Relaxed structures from a DFT study of C at the Σ5 (310)[001] symmetric tilt grain boundary in fcc Ir

They can include metastable forms and reference structures, such as a clean host or a free molecule. Learned potentials proposed many of the starting structures, and made any amorphous part.

A periodic cell (CIr176), relaxed in r2SCAN with the first 24 atoms held:
177
Lattice="7.69 6.0794 0 -7.69 6.0794 0 0 0 27.5599" pbc="T T T"
Ir -0.961 2.527 0.591
Ir 2.884 2.526 0.591
Ir -0.961 8.606 0.591
Ir 2.884 8.606 0.591
Ir -6.729 6.672 1.089
Ir -2.884 6.672 1.089
Ir 0.961 6.672 1.089
Ir 4.806 6.672 1.089
Ir -4.806 4.866 1.811
Ir -0.961 4.866 1.811
Ir 2.884 4.866 1.811
Ir -0.961 10.945 1.811
Ir -0.961 1.826 25.749
Ir -4.806 7.905 25.749
Ir -0.961 7.905 25.749
Ir 2.884 7.905 25.749
Ir -2.884 3.633 26.471
Ir 0.961 3.632 26.471
Ir -2.884 9.712 26.471
Ir 0.961 9.712 26.471
Ir -4.806 5.566 26.968
Ir -0.961 5.566 26.968
Ir 2.884 5.566 26.968
Ir 6.729 5.566 26.968
Ir -2.883 3.014 2.311
Ir 0.962 3.014 2.309
Ir -2.882 9.095 2.307
Ir 0.961 9.094 2.308
Ir -0.961 1.217 2.908
Ir -4.806 7.298 2.907
Ir -0.962 7.297 2.908
Ir 2.884 7.298 2.909
Ir -6.73 5.443 3.536
Ir -2.885 5.443 3.534
Ir 0.961 5.444 3.533
Ir 4.804 5.443 3.535
Ir -0.963 3.628 4.179
Ir 2.882 3.629 4.177
Ir -0.964 9.708 4.178
Ir 2.881 9.707 4.179
Ir 0.961 1.815 4.745
Ir -2.886 7.896 4.744
Ir 0.96 7.896 4.742
Ir 4.806 7.893 4.748
Ir -4.808 6.061 5.347
Ir -0.961 6.063 5.345
Ir 2.882 6.062 5.347
Ir 6.728 6.061 5.35
Ir -2.886 4.244 5.964
Ir 0.961 4.241 5.969
Ir 4.804 4.243 5.966
Ir 0.958 10.322 5.967
Ir -0.962 2.398 6.591
Ir 2.878 2.403 6.587
Ir -0.962 8.481 6.589
Ir 2.881 8.479 6.591
Ir -6.731 6.681 7.163
Ir -2.889 6.686 7.158
Ir 0.958 6.683 7.153
Ir 4.804 6.683 7.162
Ir -4.809 4.839 7.783
Ir -0.961 4.846 7.765
Ir 2.888 4.842 7.789
Ir -0.966 10.918 7.789
Ir -2.885 3.02 8.401
Ir 0.956 3.024 8.409
Ir -2.887 9.101 8.398
Ir 0.957 9.098 8.405
Ir -0.964 1.192 9.018
Ir -4.81 7.274 9
Ir -0.967 7.271 9.004
Ir 2.877 7.266 9.001
Ir -6.733 5.456 9.579
Ir -2.88 5.458 9.559
Ir 0.955 5.457 9.563
Ir 4.808 5.46 9.587
Ir 2.888 3.638 10.217
Ir -0.975 3.659 10.203
Ir -0.974 9.713 10.218
Ir 2.884 9.712 10.205
Ir 0.95 1.788 10.84
Ir 0.957 7.838 10.849
Ir 4.799 7.872 10.849
Ir -2.886 7.87 10.851
Ir -4.788 6.064 11.392
Ir -0.968 6.072 11.444
Ir 2.884 6.071 11.447
Ir 6.727 6.05 11.442
Ir 0.98 4.241 11.906
Ir -2.915 4.25 11.945
Ir 0.949 10.252 11.897
Ir 4.797 4.222 11.965
Ir -1.079 2.479 12.647
Ir 2.894 2.412 12.659
Ir -0.956 8.493 12.682
Ir 2.869 8.487 12.678
Ir -6.524 6.355 13.246
Ir 0.957 6.54 13.194
Ir -2.887 6.573 13.182
Ir 4.803 6.568 13.185
C 0.26 1.874 13.887
Ir -2.907 3.573 14.382
Ir 0.948 3.693 14.357
Ir -2.888 9.624 14.375
Ir 0.97 9.668 14.353
Ir 6.684 5.445 14.905
Ir -4.756 5.468 14.937
Ir -0.991 5.527 14.899
Ir 2.911 5.519 14.895
Ir 0.896 1.238 15.634
Ir -2.893 7.301 15.601
Ir 0.96 7.314 15.59
Ir 4.791 7.312 15.595
Ir 2.888 3.083 16.129
Ir -0.954 9.145 16.1
Ir 2.874 9.149 16.114
Ir -0.991 3.108 16.165
Ir -2.882 4.87 16.732
Ir 0.958 4.886 16.73
Ir 4.797 4.866 16.707
Ir 0.952 10.963 16.713
Ir -0.96 6.727 17.337
Ir 2.874 6.723 17.337
Ir 6.697 6.718 17.349
Ir -4.781 6.72 17.353
Ir -2.887 2.457 17.982
Ir 0.961 2.454 17.982
Ir -2.888 8.537 17.973
Ir 0.959 8.541 17.974
Ir -0.964 10.345 18.548
Ir -4.814 4.268 18.552
Ir -0.952 4.267 18.571
Ir 2.875 4.267 18.556
Ir -6.731 6.097 19.15
Ir -2.875 6.097 19.166
Ir 0.959 6.101 19.162
Ir 4.794 6.094 19.153
Ir -0.965 1.828 19.775
Ir -4.808 7.911 19.772
Ir -0.961 7.916 19.77
Ir 2.881 7.911 19.771
Ir -2.886 3.671 20.4
Ir 0.959 3.671 20.409
Ir -2.886 9.75 20.394
Ir 0.959 9.75 20.396
Ir -4.806 5.467 20.966
Ir -0.966 5.47 20.967
Ir 2.881 5.466 20.97
Ir 6.726 5.465 20.965
Ir 0.96 1.227 21.592
Ir -2.883 7.31 21.596
Ir 0.959 7.307 21.598
Ir 4.802 7.305 21.592
Ir -0.961 3.04 22.211
Ir 2.883 3.042 22.212
Ir -0.961 9.122 22.211
Ir 2.882 9.121 22.21
Ir -2.885 4.871 22.814
Ir 0.96 4.872 22.82
Ir 4.805 4.87 22.813
Ir 0.961 10.95 22.813
Ir -4.808 6.683 23.379
Ir -0.964 6.683 23.382
Ir 2.881 6.682 23.38
Ir 6.726 6.682 23.377
Ir -2.884 2.414 24.026
Ir 0.961 2.414 24.027
Ir -2.884 8.494 24.027
Ir 0.96 8.494 24.027
Ir -4.806 4.265 24.65
Ir -0.962 4.265 24.652
Ir 2.887 4.265 24.653
Ir -0.961 10.345 24.65
Ir -6.728 6.06 25.249
Ir -2.883 6.06 25.25
Ir 0.962 6.059 25.249
Ir 4.807 6.06 25.249

A periodic cell (CIr175), relaxed in r2SCAN with the first 24 atoms held:
176
Lattice="7.69 6.0794 0 -7.69 6.0794 0 0 0 27.5599" pbc="T T T"
Ir -0.961 2.527 0.591
Ir 2.884 2.526 0.591
Ir -0.961 8.606 0.591
Ir 2.884 8.606 0.591
Ir -6.729 6.672 1.089
Ir -2.884 6.672 1.089
Ir 0.961 6.672 1.089
Ir 4.806 6.672 1.089
Ir -4.806 4.866 1.811
Ir -0.961 4.866 1.811
Ir 2.884 4.866 1.811
Ir -0.961 10.945 1.811
Ir -0.961 1.826 25.749
Ir -4.806 7.905 25.749
Ir -0.961 7.905 25.749
Ir 2.884 7.905 25.749
Ir -2.884 3.633 26.471
Ir 0.961 3.632 26.471
Ir -2.884 9.712 26.471
Ir 0.961 9.712 26.471
Ir -4.806 5.566 26.968
Ir -0.961 5.566 26.968
Ir 2.884 5.566 26.968
Ir 6.729 5.566 26.968
Ir -2.883 3.014 2.312
Ir 0.962 3.013 2.311
Ir -2.883 9.093 2.316
Ir 0.962 9.093 2.311
Ir -0.962 1.217 2.909
Ir -4.806 7.299 2.912
Ir -0.962 7.298 2.912
Ir 2.884 7.296 2.91
Ir -6.73 5.442 3.536
Ir -2.885 5.443 3.538
Ir 0.959 5.442 3.537
Ir 4.805 5.436 3.552
Ir -0.965 3.627 4.181
Ir 2.88 3.63 4.183
Ir -0.962 9.71 4.184
Ir 2.883 9.707 4.181
Ir 0.961 1.814 4.748
Ir 0.958 7.893 4.748
Ir 4.805 7.894 4.745
Ir -2.885 7.892 4.756
Ir -4.805 6.059 5.355
Ir -0.964 6.059 5.355
Ir 2.873 6.064 5.359
Ir 6.738 6.064 5.359
Ir -2.885 4.242 5.975
Ir 0.96 4.238 5.97
Ir 4.804 4.24 5.98
Ir 0.959 10.317 5.97
Ir -0.964 2.398 6.592
Ir 2.884 2.397 6.601
Ir -0.965 8.476 6.601
Ir 2.883 8.478 6.592
Ir -6.724 6.682 7.167
Ir -2.886 6.682 7.191
Ir 0.954 6.682 7.168
Ir 4.804 6.692 7.169
Ir -4.805 4.837 7.792
Ir -0.967 4.837 7.793
Ir 2.879 4.832 7.787
Ir -0.959 10.912 7.787
Ir -2.887 3.026 8.417
Ir 0.953 3.02 8.403
Ir -2.887 9.082 8.425
Ir 0.963 9.099 8.404
Ir -0.961 1.185 9.009
Ir -4.791 7.267 9.033
Ir -0.981 7.266 9.033
Ir 2.877 7.264 9.01
Ir 0.957 5.45 9.575
Ir 4.804 5.429 9.569
Ir -6.729 5.451 9.575
Ir -2.888 5.496 9.608
Ir -0.961 3.636 10.219
Ir 2.876 3.626 10.189
Ir -0.958 9.705 10.188
Ir 2.878 9.715 10.22
Ir 0.983 1.773 10.843
Ir 0.931 7.853 10.843
Ir 4.803 7.852 10.858
Ir -4.798 6.055 11.425
Ir -0.979 6.054 11.425
Ir 2.88 6.062 11.439
Ir 6.725 6.061 11.438
Ir -2.888 4.212 11.918
Ir 4.801 4.224 11.884
Ir 0.95 4.224 11.955
Ir 0.964 10.302 11.955
Ir -0.971 2.406 12.684
Ir 2.804 2.414 12.678
Ir -0.889 8.493 12.68
Ir 2.887 8.487 12.684
C -2.888 8.457 12.802
Ir -2.886 6.489 13.206
Ir 4.803 6.528 13.184
Ir -6.739 6.553 13.179
Ir 0.965 6.553 13.179
Ir -2.885 3.577 14.348
Ir 0.952 3.574 14.372
Ir -2.884 9.725 14.382
Ir 0.966 9.653 14.372
Ir -4.823 5.486 14.88
Ir -0.95 5.487 14.881
Ir 2.874 5.513 14.896
Ir 6.733 5.512 14.896
Ir 0.957 1.231 15.581
Ir -2.887 7.307 15.603
Ir 0.958 7.31 15.582
Ir 4.802 7.312 15.581
Ir -0.97 3.079 16.091
Ir 2.879 3.084 16.112
Ir -0.964 9.163 16.113
Ir 2.885 9.159 16.091
Ir -2.887 4.875 16.69
Ir 0.957 4.875 16.704
Ir 4.802 4.892 16.744
Ir 0.958 10.955 16.704
Ir -4.811 6.726 17.321
Ir -0.962 6.726 17.322
Ir 2.881 6.73 17.323
Ir 6.726 6.731 17.323
Ir -2.885 2.46 17.965
Ir 0.962 2.46 17.965
Ir -2.885 8.544 17.968
Ir 0.959 8.539 17.965
Ir -4.807 4.267 18.537
Ir -0.965 4.268 18.538
Ir 2.882 4.272 18.546
Ir -0.964 10.351 18.546
Ir -6.731 6.101 19.141
Ir -2.887 6.098 19.138
Ir 0.958 6.1 19.14
Ir 4.804 6.111 19.163
Ir -0.96 1.837 19.761
Ir -4.807 7.914 19.76
Ir -0.962 7.913 19.76
Ir 2.88 7.916 19.761
Ir -2.886 3.673 20.387
Ir 0.958 3.674 20.388
Ir -2.885 9.754 20.393
Ir 0.961 9.754 20.388
Ir -4.808 5.469 20.956
Ir -0.963 5.469 20.956
Ir 2.881 5.47 20.961
Ir 6.729 5.47 20.961
Ir 0.96 1.229 21.585
Ir -2.885 7.308 21.583
Ir 0.959 7.309 21.585
Ir 4.804 7.31 21.587
Ir -0.962 3.044 22.205
Ir 2.883 3.043 22.202
Ir -0.96 9.123 22.202
Ir 2.885 9.124 22.205
Ir -2.884 4.873 22.805
Ir 0.961 4.872 22.806
Ir 4.806 4.872 22.809
Ir 0.961 10.952 22.807
Ir -4.808 6.684 23.373
Ir -0.963 6.684 23.373
Ir 2.881 6.684 23.375
Ir 6.727 6.684 23.375
Ir -2.884 2.416 24.023
Ir 0.961 2.415 24.023
Ir -2.884 8.493 24.021
Ir 0.961 8.494 24.023
Ir -4.804 4.266 24.647
Ir -0.961 4.266 24.647
Ir 2.885 4.266 24.647
Ir -0.961 10.345 24.646
Ir -6.728 6.06 25.246
Ir -2.883 6.06 25.246
Ir 0.962 6.06 25.245
Ir 4.807 6.06 25.246

A slab (CIr176), relaxed in r2SCAN with the first 24 atoms held:
177
Lattice="7.69 6.0794 0 -7.69 6.0794 0 0 0 39.18" pbc="T T F"
Ir -0.961 1.838 17.777
Ir -4.806 7.916 17.777
Ir -0.96 7.917 17.777
Ir 2.884 7.917 17.777
Ir -2.883 3.642 18.5
Ir 0.962 3.641 18.5
Ir -2.883 9.721 18.5
Ir 0.962 9.721 18.5
Ir -4.806 5.579 18.999
Ir -0.961 5.579 18.999
Ir 2.884 5.579 18.999
Ir 6.73 5.579 18.999
Ir -0.961 2.539 20.18
Ir 2.884 2.539 20.18
Ir -0.96 8.618 20.18
Ir 2.884 8.618 20.18
Ir -6.728 6.681 20.678
Ir -2.883 6.681 20.678
Ir 0.962 6.681 20.678
Ir 4.807 6.681 20.678
Ir -4.806 4.878 21.401
Ir -0.961 4.878 21.401
Ir 2.884 4.877 21.401
Ir -0.96 10.957 21.401
Ir -2.888 3.672 6.49
Ir 0.957 3.672 6.49
Ir -2.888 9.751 6.49
Ir 0.957 9.751 6.49
Ir -4.81 5.445 7.03
Ir -0.965 5.445 7.03
Ir 2.88 5.445 7.03
Ir 6.725 5.445 7.03
Ir 0.959 1.214 7.559
Ir -2.886 7.293 7.559
Ir 0.959 7.293 7.559
Ir 4.804 7.293 7.559
Ir -0.965 3.026 8.089
Ir 2.88 3.026 8.089
Ir -0.965 9.105 8.089
Ir 2.88 9.105 8.089
Ir -2.885 4.899 8.76
Ir 0.96 4.899 8.76
Ir 4.805 4.899 8.76
Ir 0.96 10.979 8.76
Ir -4.807 6.736 9.355
Ir -0.962 6.736 9.355
Ir 2.883 6.736 9.355
Ir 6.728 6.736 9.355
Ir -2.885 2.439 9.961
Ir 0.96 2.439 9.961
Ir -2.885 8.519 9.961
Ir 0.96 8.519 9.961
Ir -4.807 4.262 10.563
Ir -0.962 4.262 10.563
Ir 2.883 4.262 10.563
Ir -0.962 10.341 10.563
Ir -6.73 6.092 11.167
Ir -2.885 6.092 11.167
Ir 0.96 6.092 11.167
Ir 4.805 6.092 11.167
Ir -0.963 1.833 11.796
Ir -4.808 7.913 11.796
Ir -0.963 7.913 11.796
Ir 2.882 7.913 11.796
Ir -2.885 3.655 12.394
Ir 0.96 3.655 12.394
Ir -2.885 9.735 12.394
Ir 0.96 9.735 12.394
Ir -4.806 5.466 12.983
Ir -0.961 5.466 12.983
Ir 2.884 5.466 12.984
Ir 6.728 5.466 12.984
Ir 0.96 1.23 13.616
Ir -2.885 7.309 13.616
Ir 0.96 7.309 13.616
Ir 4.805 7.309 13.616
Ir -0.962 3.044 14.23
Ir 2.883 3.044 14.23
Ir -0.962 9.124 14.23
Ir 2.883 9.123 14.23
Ir -2.885 4.872 14.827
Ir 0.96 4.872 14.827
Ir 4.805 4.872 14.827
Ir 0.96 10.951 14.827
Ir -4.806 6.686 15.398
Ir -0.961 6.686 15.398
Ir 2.884 6.685 15.398
Ir 6.729 6.686 15.398
Ir -2.884 2.422 16.051
Ir 0.961 2.422 16.051
Ir -2.884 8.502 16.051
Ir 0.961 8.502 16.051
Ir -4.805 4.273 16.672
Ir -0.961 4.273 16.672
Ir 2.884 4.273 16.673
Ir -0.961 10.353 16.672
Ir -6.728 6.066 17.275
Ir -2.884 6.066 17.275
Ir 0.961 6.066 17.275
Ir 4.807 6.066 17.275
Ir -2.883 3.026 21.902
Ir 0.961 3.027 21.905
Ir -2.884 9.105 21.904
Ir 0.962 9.106 21.903
Ir -0.961 1.234 22.506
Ir -4.806 7.311 22.505
Ir -0.96 7.313 22.506
Ir 2.884 7.312 22.506
Ir -6.73 5.462 23.127
Ir -2.882 5.462 23.128
Ir 0.96 5.461 23.127
Ir 4.808 5.461 23.127
Ir -0.961 3.644 23.78
Ir 2.884 3.646 23.778
Ir -0.962 9.723 23.78
Ir 2.884 9.726 23.781
Ir 0.961 1.831 24.352
Ir -2.885 7.912 24.352
Ir 0.96 7.912 24.351
Ir 4.806 7.911 24.351
Ir -4.806 6.084 24.948
Ir -0.96 6.082 24.949
Ir 2.883 6.086 24.942
Ir 6.727 6.082 24.949
Ir -2.884 4.267 25.562
Ir 0.967 4.268 25.564
Ir 4.799 4.267 25.564
Ir 0.959 10.347 25.561
Ir -0.958 2.428 26.196
Ir 2.884 2.419 26.196
Ir -0.964 8.508 26.197
Ir 2.884 8.503 26.192
Ir -6.731 6.69 26.781
Ir -2.883 6.691 26.782
Ir 0.956 6.699 26.787
Ir 4.81 6.699 26.786
Ir -4.808 4.869 27.378
Ir -0.958 4.87 27.383
Ir 2.883 4.873 27.381
Ir -0.967 10.95 27.383
Ir -2.88 3.05 28.009
Ir 0.963 3.05 28.015
Ir -2.889 9.13 28.015
Ir 0.956 9.13 28.01
Ir -0.957 1.214 28.619
Ir -4.808 7.305 28.619
Ir -0.967 7.294 28.618
Ir 2.882 7.31 28.62
Ir -6.726 5.48 29.222
Ir -2.888 5.48 29.221
Ir 0.972 5.481 29.202
Ir 4.795 5.481 29.203
Ir -0.96 3.705 29.826
Ir 2.883 3.678 29.827
Ir -0.963 9.784 29.826
Ir 2.884 9.764 29.825
Ir 0.955 1.862 30.42
Ir -2.881 7.942 30.421
Ir 0.952 7.934 30.421
Ir 4.814 7.933 30.421
Ir -4.808 6.046 30.998
Ir -0.981 6.069 31.101
Ir 2.882 6.071 31.078
Ir 6.742 6.069 31.099
Ir -2.877 4.232 31.611
Ir 0.935 4.269 31.623
Ir 4.829 4.269 31.623
Ir 0.949 10.311 31.612
Ir -0.949 2.396 32.148
Ir -0.977 8.476 32.148
Ir 2.88 2.62 32.239
Ir 2.881 8.477 32.15
Ir 0.954 6.706 32.687
Ir 4.809 6.706 32.688
Ir -6.696 6.712 32.757
Ir -2.921 6.714 32.758
C -4.809 6.92 33.12

A slab (CIr176), relaxed in r2SCAN with the first 24 atoms held:
177
Lattice="7.69 6.0794 0 -7.69 6.0794 0 0 0 39.18" pbc="T T F"
Ir -0.961 1.838 17.777
Ir -4.806 7.916 17.777
Ir -0.96 7.917 17.777
Ir 2.884 7.917 17.777
Ir -2.883 3.642 18.5
Ir 0.962 3.641 18.5
Ir -2.883 9.721 18.5
Ir 0.962 9.721 18.5
Ir -4.806 5.579 18.999
Ir -0.961 5.579 18.999
Ir 2.884 5.579 18.999
Ir 6.73 5.579 18.999
Ir -0.961 2.539 20.18
Ir 2.884 2.539 20.18
Ir -0.96 8.618 20.18
Ir 2.884 8.618 20.18
Ir -6.728 6.681 20.678
Ir -2.883 6.681 20.678
Ir 0.962 6.681 20.678
Ir 4.807 6.681 20.678
Ir -4.806 4.878 21.401
Ir -0.961 4.878 21.401
Ir 2.884 4.877 21.401
Ir -0.96 10.957 21.401
C -2.885 5.705 6.316
Ir -2.885 3.655 6.462
Ir 0.969 3.673 6.486
Ir -2.887 9.81 6.472
Ir 0.947 9.752 6.485
Ir -4.823 5.461 6.965
Ir -0.949 5.461 6.964
Ir 2.879 5.453 7.031
Ir 6.727 5.453 7.03
Ir -2.886 7.34 7.424
Ir 0.96 1.216 7.562
Ir 0.958 7.295 7.562
Ir 4.803 7.288 7.567
Ir -0.954 3.016 8.09
Ir 2.889 3.026 8.089
Ir -0.972 9.105 8.087
Ir 2.873 9.095 8.089
Ir -2.884 4.878 8.815
Ir 0.961 4.901 8.756
Ir 4.805 4.891 8.77
Ir 0.957 10.98 8.755
Ir -4.819 6.742 9.37
Ir -0.951 6.742 9.37
Ir 2.883 6.738 9.354
Ir 6.727 6.738 9.353
Ir -2.884 2.44 9.958
Ir 0.961 2.447 9.96
Ir -2.885 8.513 9.953
Ir 0.961 8.527 9.96
Ir -4.807 4.263 10.554
Ir -0.962 4.263 10.556
Ir 2.891 4.261 10.569
Ir -0.97 10.34 10.568
Ir -6.725 6.091 11.162
Ir -2.885 6.099 11.159
Ir 0.955 6.091 11.163
Ir 4.805 6.096 11.165
Ir -0.961 1.833 11.797
Ir -4.806 7.911 11.797
Ir -0.964 7.912 11.797
Ir 2.88 7.913 11.797
Ir -2.884 3.655 12.396
Ir 0.96 3.655 12.392
Ir -2.885 9.738 12.4
Ir 0.96 9.734 12.392
Ir -4.805 5.465 12.984
Ir -0.962 5.465 12.984
Ir 2.878 5.469 12.98
Ir 6.734 5.468 12.979
Ir 0.959 1.231 13.616
Ir -2.884 7.309 13.616
Ir 0.961 7.311 13.616
Ir 4.806 7.309 13.616
Ir -0.962 3.044 14.231
Ir 2.885 3.044 14.231
Ir -0.964 9.123 14.231
Ir 2.884 9.123 14.232
Ir -2.885 4.873 14.826
Ir 0.961 4.872 14.826
Ir 4.805 4.87 14.825
Ir 0.961 10.951 14.825
Ir -4.807 6.686 15.397
Ir -0.961 6.686 15.397
Ir 2.883 6.685 15.396
Ir 6.729 6.685 15.397
Ir -2.884 2.422 16.05
Ir 0.96 2.422 16.051
Ir -2.884 8.503 16.055
Ir 0.962 8.502 16.051
Ir -4.805 4.274 16.672
Ir -0.961 4.274 16.672
Ir 2.884 4.274 16.674
Ir -0.96 10.353 16.673
Ir -6.728 6.067 17.275
Ir -2.883 6.066 17.275
Ir 0.961 6.067 17.275
Ir 4.807 6.064 17.272
Ir -2.884 3.026 21.904
Ir 0.961 3.026 21.904
Ir -2.884 9.106 21.904
Ir 0.962 9.106 21.904
Ir -0.961 1.233 22.507
Ir -4.806 7.313 22.507
Ir -0.96 7.313 22.507
Ir 2.884 7.313 22.507
Ir -6.729 5.462 23.128
Ir -2.884 5.462 23.127
Ir 0.961 5.462 23.128
Ir 4.806 5.462 23.127
Ir -0.961 3.646 23.781
Ir 2.884 3.646 23.781
Ir -0.961 9.726 23.781
Ir 2.884 9.725 23.781
Ir 0.96 1.832 24.352
Ir -2.885 7.912 24.352
Ir 0.96 7.912 24.352
Ir 4.805 7.912 24.352
Ir -4.807 6.084 24.948
Ir -0.962 6.084 24.948
Ir 2.883 6.084 24.948
Ir 6.728 6.084 24.949
Ir -2.885 4.269 25.563
Ir 0.96 4.269 25.563
Ir 4.805 4.269 25.563
Ir 0.96 10.349 25.563
Ir -0.961 2.426 26.195
Ir 2.884 2.426 26.195
Ir -0.961 8.506 26.195
Ir 2.884 8.506 26.195
Ir -6.73 6.695 26.785
Ir -2.885 6.695 26.785
Ir 0.96 6.695 26.785
Ir 4.805 6.695 26.785
Ir -4.808 4.873 27.383
Ir -0.963 4.873 27.383
Ir 2.882 4.873 27.383
Ir -0.963 10.952 27.383
Ir -2.885 3.053 28.012
Ir 0.96 3.053 28.012
Ir -2.885 9.132 28.012
Ir 0.96 9.132 28.012
Ir -0.962 1.222 28.616
Ir -4.807 7.302 28.616
Ir -0.962 7.302 28.616
Ir 2.883 7.302 28.616
Ir -6.73 5.479 29.218
Ir -2.885 5.479 29.218
Ir 0.96 5.479 29.218
Ir 4.805 5.479 29.218
Ir -0.962 3.697 29.824
Ir 2.883 3.697 29.824
Ir -0.962 9.776 29.824
Ir 2.883 9.776 29.824
Ir 0.96 1.86 30.419
Ir -2.885 7.939 30.419
Ir 0.96 7.939 30.419
Ir 4.805 7.939 30.419
Ir -4.81 6.066 31.09
Ir -0.965 6.066 31.09
Ir 2.88 6.066 31.09
Ir 6.725 6.066 31.09
Ir -2.886 4.253 31.62
Ir 0.959 4.253 31.62
Ir 4.804 4.253 31.62
Ir 0.959 10.333 31.62
Ir -0.965 2.406 32.15
Ir 2.88 2.406 32.15
Ir -0.965 8.485 32.15
Ir 2.88 8.485 32.15
Ir -6.733 6.712 32.689
Ir -2.888 6.712 32.689
Ir 0.957 6.712 32.689
Ir 4.802 6.712 32.689

A slab (CIr175), relaxed in r2SCAN with the first 24 atoms held:
176
Lattice="7.69 6.0794 0 -7.69 6.0794 0 0 0 39.18" pbc="T T F"
Ir -0.961 1.838 17.777
Ir -4.806 7.916 17.777
Ir -0.96 7.917 17.777
Ir 2.884 7.917 17.777
Ir -2.883 3.642 18.5
Ir 0.962 3.641 18.5
Ir -2.883 9.721 18.5
Ir 0.962 9.721 18.5
Ir -4.806 5.579 18.999
Ir -0.961 5.579 18.999
Ir 2.884 5.579 18.999
Ir 6.73 5.579 18.999
Ir -0.961 2.539 20.18
Ir 2.884 2.539 20.18
Ir -0.96 8.618 20.18
Ir 2.884 8.618 20.18
Ir -6.728 6.681 20.678
Ir -2.883 6.681 20.678
Ir 0.962 6.681 20.678
Ir 4.807 6.681 20.678
Ir -4.806 4.878 21.401
Ir -0.961 4.878 21.401
Ir 2.884 4.877 21.401
Ir -0.96 10.957 21.401
Ir -2.888 3.672 6.489
Ir 0.957 3.672 6.489
Ir -2.888 9.752 6.489
Ir 0.957 9.752 6.489
Ir -4.81 5.445 7.029
Ir -0.965 5.445 7.029
Ir 2.88 5.445 7.029
Ir 6.725 5.445 7.029
Ir 0.959 1.214 7.558
Ir -2.886 7.293 7.558
Ir 0.959 7.293 7.558
Ir 4.804 7.293 7.558
Ir -0.965 3.026 8.088
Ir 2.88 3.026 8.088
Ir -0.965 9.106 8.088
Ir 2.88 9.106 8.088
Ir -2.885 4.9 8.759
Ir 0.96 4.9 8.759
Ir 4.805 4.9 8.759
Ir 0.96 10.979 8.759
Ir -4.807 6.736 9.354
Ir -0.962 6.736 9.354
Ir 2.883 6.736 9.354
Ir 6.728 6.736 9.354
Ir -2.885 2.44 9.96
Ir 0.96 2.44 9.96
Ir -2.885 8.519 9.96
Ir 0.96 8.519 9.96
Ir -4.807 4.262 10.562
Ir -0.962 4.262 10.562
Ir 2.883 4.262 10.562
Ir -0.962 10.342 10.562
Ir -6.73 6.092 11.166
Ir -2.885 6.092 11.166
Ir 0.96 6.092 11.166
Ir 4.805 6.092 11.166
Ir -0.963 1.833 11.795
Ir -4.808 7.913 11.795
Ir -0.963 7.913 11.795
Ir 2.882 7.913 11.795
Ir -2.885 3.655 12.393
Ir 0.96 3.655 12.393
Ir -2.885 9.735 12.393
Ir 0.96 9.735 12.393
Ir -4.806 5.466 12.983
Ir -0.961 5.466 12.983
Ir 2.884 5.466 12.983
Ir 6.728 5.466 12.983
Ir 0.96 1.23 13.615
Ir -2.885 7.309 13.615
Ir 0.96 7.309 13.615
Ir 4.805 7.309 13.615
Ir -0.962 3.044 14.23
Ir 2.883 3.044 14.23
Ir -0.962 9.124 14.23
Ir 2.883 9.124 14.23
Ir -2.885 4.872 14.826
Ir 0.96 4.872 14.826
Ir 4.805 4.872 14.826
Ir 0.96 10.952 14.826
Ir -4.806 6.686 15.397
Ir -0.961 6.686 15.397
Ir 2.884 6.685 15.398
Ir 6.729 6.686 15.397
Ir -2.884 2.422 16.051
Ir 0.961 2.422 16.051
Ir -2.884 8.502 16.051
Ir 0.961 8.502 16.051
Ir -4.806 4.273 16.672
Ir -0.96 4.273 16.672
Ir 2.884 4.273 16.672
Ir -0.961 10.353 16.672
Ir -6.728 6.066 17.274
Ir -2.884 6.066 17.274
Ir 0.961 6.066 17.274
Ir 4.806 6.066 17.275
Ir -2.883 3.027 21.904
Ir 0.962 3.027 21.904
Ir -2.883 9.107 21.906
Ir 0.961 9.107 21.905
Ir -0.963 1.232 22.506
Ir -4.806 7.314 22.506
Ir -0.961 7.313 22.505
Ir 2.887 7.312 22.505
Ir -6.731 5.461 23.127
Ir -2.884 5.463 23.126
Ir 0.963 5.462 23.128
Ir 4.806 5.455 23.138
Ir -0.961 3.647 23.779
Ir 2.884 3.644 23.783
Ir -0.961 9.723 23.783
Ir 2.883 9.726 23.78
Ir 0.96 1.832 24.35
Ir 0.961 7.912 24.35
Ir -2.884 7.91 24.352
Ir 4.805 7.91 24.355
Ir -4.807 6.086 24.944
Ir -0.961 6.085 24.944
Ir 2.883 6.084 24.948
Ir 6.728 6.085 24.948
Ir -2.885 4.268 25.558
Ir 0.957 4.271 25.561
Ir 4.806 4.265 25.583
Ir 0.964 10.35 25.561
Ir -0.959 2.426 26.193
Ir 2.88 2.427 26.197
Ir -0.958 8.508 26.197
Ir 2.881 8.506 26.193
Ir -6.728 6.697 26.779
Ir -2.885 6.702 26.786
Ir 0.958 6.696 26.78
Ir 4.804 6.697 26.782
Ir -4.802 4.875 27.387
Ir -0.968 4.876 27.386
Ir 2.872 4.874 27.398
Ir -0.952 10.955 27.397
Ir -2.886 3.058 28.011
Ir 0.963 3.055 28.017
Ir -2.885 9.131 28.003
Ir 0.957 9.136 28.018
Ir -0.959 1.224 28.616
Ir -4.812 7.315 28.599
Ir -0.959 7.316 28.599
Ir 2.88 7.303 28.615
Ir -6.724 5.486 29.207
Ir -2.884 5.479 29.201
Ir 0.955 5.486 29.207
Ir 4.804 5.485 29.211
Ir -0.946 3.681 29.805
Ir 2.9 3.685 29.829
Ir -0.979 9.764 29.828
Ir 2.866 9.76 29.807
Ir 0.97 1.846 30.415
Ir 0.949 7.926 30.415
Ir 4.805 7.917 30.392
Ir -2.885 7.959 30.515
Ir 2.892 6.052 31.081
Ir 6.715 6.052 31.08
Ir -4.849 6.088 31.16
Ir -0.924 6.089 31.163
C -2.886 6.049 31.381
Ir 0.935 4.269 31.61
Ir 0.982 10.348 31.612
Ir -2.885 4.102 31.708
Ir 4.804 4.239 31.654
Ir -0.953 2.391 32.141
Ir 2.87 8.471 32.142
Ir 2.8 2.489 32.18
Ir -0.883 8.571 32.181
Ir -6.77 6.745 32.709
Ir 0.996 6.746 32.709
Ir 4.803 6.69 32.684
